Relaxed structures from a DFT study of O on N's site next to a vacancy of Al in AlN (P63mc)

They can include metastable forms, forms that only their symmetry keeps from distorting, and reference structures, such as a clean host or a free molecule. Many lattices were held, and may come from another functional. Learned potentials proposed many of the starting structures, and made any amorphous part.

A supercell with the defect (79 Al, 79 N and 1 O atoms, net moment 2 μB), relaxed in HSE06:
159
Lattice="-12.4285 0 0 6.2142 -5.3817 9.9579 -1.5536 13.4542 0" pbc="T T T"
Al -12.432 1.795 0.003
Al -6.212 1.794 -0.001
Al -3.104 1.796 0.004
Al -4.661 4.483 0.001
Al -1.553 4.482 -0.001
Al -9.321 7.182 0.003
Al -3.107 7.171 0.005
Al -10.877 9.869 0.002
Al -7.766 9.869 0.002
Al -4.664 9.865 0.005
Al -1.551 9.865 0.005
Al -12.43 12.557 0
Al -9.321 12.56 0.003
Al -6.213 12.558 0
N -10.874 -0.893 1.902
N -7.767 -0.895 1.904
N -4.662 -0.891 1.902
N -1.554 -0.896 1.884
N -9.321 1.793 1.9
N -6.215 1.796 1.9
N -3.108 1.799 1.905
N 0.002 1.797 1.903
N -10.871 4.48 1.887
N -7.773 4.48 1.888
N -4.663 4.486 1.904
N -1.551 4.486 1.903
N -9.321 7.197 1.927
N -6.213 7.177 1.89
N -3.107 7.172 1.905
N -0.002 7.178 1.89
N -10.877 9.869 1.906
N -7.766 9.869 1.906
N -4.661 9.863 1.908
N -1.553 9.862 1.908
Al -10.876 0.899 2.49
Al -7.767 0.9 2.489
Al -4.66 0.902 2.49
Al -1.554 0.894 2.48
Al -9.322 3.586 2.487
Al -6.218 3.59 2.491
Al -3.106 3.591 2.494
Al 0.004 3.589 2.492
Al -10.872 6.279 2.455
Al -7.771 6.279 2.456
Al -4.663 6.28 2.492
Al -1.55 6.28 2.491
Al -9.321 8.993 2.482
Al -6.213 8.967 2.483
Al -3.107 8.968 2.49
Al -0.001 8.967 2.484
Al -10.878 11.669 2.491
Al -7.764 11.67 2.491
Al -4.657 11.665 2.478
Al -1.558 11.665 2.478
N -7.575 6.158 4.326
N 1.36 6.158 4.326
O -9.321 9.243 4.289
N -9.328 -1.776 4.39
N -6.206 -1.776 4.391
N -3.107 -1.792 4.385
N -0.001 -1.792 4.385
N -7.766 0.901 4.391
N -4.656 0.902 4.392
N -1.557 0.894 4.387
N 1.55 0.899 4.392
N -9.322 3.575 4.391
N -6.211 3.577 4.394
N -3.106 3.595 4.395
N -0.004 3.577 4.395
N -4.656 6.285 4.394
N -1.558 6.286 4.394
N -6.236 8.974 4.387
N -3.107 8.972 4.393
N 0.022 8.975 4.388
Al -7.767 -0.89 4.977
Al -4.654 -0.889 4.978
Al -1.555 -0.898 4.975
Al 1.547 -0.892 4.978
Al -9.323 1.782 4.983
Al -6.209 1.787 4.984
Al -3.105 1.798 4.979
Al -0.007 1.785 4.981
Al -7.777 4.436 5.015
Al 1.561 4.436 5.016
Al -4.664 4.488 4.984
Al -1.55 4.489 4.984
Al -6.191 7.202 5.015
Al -3.107 7.18 4.986
Al -0.023 7.203 5.015
Al -7.766 9.891 4.975
Al -4.665 9.872 4.974
Al -1.55 9.873 4.975
Al 1.552 9.891 4.976
N -6.227 -3.591 6.857
N -3.112 -3.592 6.874
N 0.005 -3.59 6.876
N 3.12 -3.591 6.859
N -7.768 -0.896 6.876
N -4.66 -0.899 6.88
N -1.554 -0.9 6.878
N 1.554 -0.901 6.878
N -6.211 1.789 6.885
N -3.106 1.794 6.882
N -0.003 1.788 6.884
N 3.107 1.79 6.883
N -7.767 4.466 6.896
N -4.66 4.484 6.885
N -1.553 4.485 6.885
N 1.552 4.467 6.896
N -6.209 7.176 6.894
N -3.107 7.174 6.884
N -0.005 7.177 6.894
N 3.107 7.158 7.02
Al -6.219 -1.798 7.462
Al -3.108 -1.798 7.463
Al 0.002 -1.796 7.466
Al 3.111 -1.797 7.465
Al -7.768 0.895 7.47
Al -4.658 0.895 7.471
Al -1.556 0.894 7.471
Al 1.554 0.893 7.469
Al -6.211 3.584 7.477
Al -3.107 3.589 7.471
Al -0.003 3.583 7.476
Al 3.107 3.583 7.487
Al -7.784 6.279 7.46
Al -4.66 6.278 7.478
Al -1.554 6.279 7.478
Al 1.57 6.279 7.46
Al 3.107 8.936 7.459
Al -6.224 8.969 7.469
Al -3.107 8.97 7.467
Al 0.01 8.97 7.47
N -4.664 -4.481 9.368
N -1.553 -4.483 9.368
N 1.557 -4.48 9.369
N 4.66 -4.468 9.377
N -6.215 -1.794 9.362
N -3.107 -1.798 9.361
N 0.001 -1.794 9.366
N 3.106 -1.793 9.367
N -4.656 0.897 9.376
N -1.558 0.896 9.376
N 1.554 0.894 9.369
N 4.66 0.894 9.369
N -6.21 3.585 9.375
N -3.107 3.59 9.376
N -0.004 3.584 9.374
N 3.107 3.583 9.383
N -7.75 6.266 9.382
N -4.657 6.28 9.376
N -1.557 6.28 9.377
N 1.536 6.266 9.382
Al -4.66 -0.904 9.947
Al -1.555 -0.904 9.949
Al 3.107 7.172 9.915
Al -3.109 -3.59 9.956
Al -6.217 1.792 9.952
Al 0.003 1.792 9.952

A supercell with the defect (79 Al, 79 N and 1 O atoms), relaxed in HSE06:
159
Lattice="-12.4285 0 0 6.2142 -5.3817 9.9579 -1.5536 13.4542 0" pbc="T T T"
Al -12.433 1.796 0.004
Al -3.103 1.797 0.006
Al -4.66 4.483 -0.001
Al -9.321 7.182 0.001
Al -3.107 7.172 0.004
Al -10.877 9.869 0.002
Al -7.765 9.869 0.002
Al -4.664 9.865 0.007
Al -1.55 9.865 0.007
Al -12.43 12.556 0.003
Al -9.321 12.559 0.004
Al -6.213 12.557 0.003
N -10.873 -0.893 1.905
N -7.767 -0.896 1.905
N -4.663 -0.891 1.905
N -1.554 -0.897 1.881
N -9.321 1.792 1.9
N -6.215 1.795 1.9
N -3.11 1.799 1.907
N 0.003 1.797 1.905
N -10.87 4.478 1.883
N -7.772 4.477 1.883
N -4.663 4.486 1.903
N -1.551 4.486 1.903
N -9.321 7.194 1.929
N -6.21 7.178 1.885
N -3.107 7.172 1.904
N -0.004 7.178 1.886
N -10.876 9.868 1.906
N -7.766 9.868 1.906
N -4.662 9.861 1.91
N -1.553 9.861 1.91
Al -10.876 6.276 2.439
Al -7.766 6.276 2.44
Al -10.876 0.899 2.49
Al -7.767 0.899 2.489
Al -4.66 0.901 2.491
Al -1.554 0.893 2.477
Al -9.321 3.585 2.485
Al -6.217 3.588 2.489
Al -3.106 3.591 2.494
Al 0.003 3.588 2.491
Al -4.662 6.28 2.489
Al -1.551 6.28 2.489
Al -9.321 8.993 2.482
Al -6.213 8.967 2.483
Al -3.107 8.967 2.49
Al -0.001 8.967 2.484
Al -10.877 11.668 2.492
Al -7.764 11.669 2.492
Al -4.656 11.665 2.476
Al -1.558 11.665 2.476
N -7.556 6.148 4.311
N 1.342 6.148 4.311
O -9.321 9.238 4.29
N -9.327 -1.778 4.391
N -6.207 -1.778 4.392
N -3.107 -1.793 4.384
N -0.001 -1.792 4.384
N -7.766 0.901 4.391
N -4.657 0.901 4.393
N -1.557 0.894 4.386
N 1.55 0.9 4.393
N -9.322 3.577 4.39
N -6.21 3.577 4.392
N -3.106 3.594 4.395
N -0.005 3.578 4.394
N -4.656 6.284 4.392
N -1.558 6.285 4.392
N -6.238 8.972 4.387
N -3.107 8.971 4.393
N 0.023 8.974 4.388
Al -7.767 -0.891 4.978
Al -4.654 -0.891 4.978
Al -1.555 -0.898 4.974
Al 1.548 -0.893 4.978
Al -9.323 1.782 4.983
Al -6.209 1.786 4.984
Al -3.104 1.797 4.978
Al -0.008 1.784 4.981
Al -7.775 4.43 5.019
Al 1.56 4.43 5.02
Al -4.663 4.487 4.984
Al -1.551 4.488 4.985
Al -6.184 7.204 5.019
Al -3.107 7.179 4.987
Al -0.03 7.205 5.019
Al -7.767 9.889 4.978
Al -4.665 9.872 4.974
Al -1.55 9.873 4.975
Al 1.553 9.889 4.979
N -6.227 -3.591 6.859
N -3.113 -3.593 6.874
N 0.005 -3.591 6.875
N 3.12 -3.59 6.861
N -7.768 -0.896 6.877
N -4.66 -0.899 6.88
N -1.553 -0.9 6.878
N 1.555 -0.9 6.878
N -6.212 1.79 6.885
N -3.107 1.794 6.882
N -0.003 1.789 6.883
N 3.107 1.792 6.882
N -7.767 4.469 6.896
N -4.66 4.485 6.885
N -1.553 4.485 6.885
N 1.552 4.469 6.896
N -6.209 7.175 6.894
N -3.107 7.173 6.884
N -0.005 7.176 6.894
N 3.107 7.16 7.024
Al -6.22 -1.799 7.462
Al -3.108 -1.799 7.461
Al 0.003 -1.797 7.464
Al 3.112 -1.798 7.466
Al -7.769 0.895 7.469
Al -4.658 0.895 7.47
Al -1.556 0.893 7.47
Al 1.554 0.893 7.468
Al -6.211 3.586 7.478
Al -3.107 3.589 7.471
Al -0.003 3.585 7.477
Al 3.107 3.585 7.489
Al -7.795 6.286 7.466
Al -4.661 6.278 7.48
Al -1.553 6.279 7.48
Al 1.58 6.286 7.466
Al 3.107 8.925 7.463
Al -6.226 8.969 7.471
Al -3.107 8.969 7.466
Al 0.012 8.97 7.472
N -4.664 -4.482 9.369
N -1.553 -4.483 9.368
N 1.557 -4.481 9.371
N 4.66 -4.462 9.383
N -6.214 -1.793 9.362
N -3.106 -1.8 9.359
N 0.002 -1.795 9.364
N 3.106 -1.792 9.367
N -4.656 0.897 9.376
N -1.558 0.896 9.376
N 1.555 0.894 9.367
N 4.659 0.894 9.368
N -6.21 3.585 9.374
N -3.107 3.59 9.376
N -0.004 3.584 9.374
N 3.107 3.584 9.384
N -7.746 6.263 9.389
N -4.656 6.28 9.378
N -1.558 6.28 9.378
N 1.531 6.263 9.389
Al -4.66 -0.906 9.944
Al -1.554 -0.907 9.945
Al -6.219 1.792 9.949
Al 0.004 1.792 9.948
Al 3.107 7.172 9.905
Al -3.109 -3.591 9.956
Al 0.002 -3.589 9.956
Al 4.661 -0.9 9.957
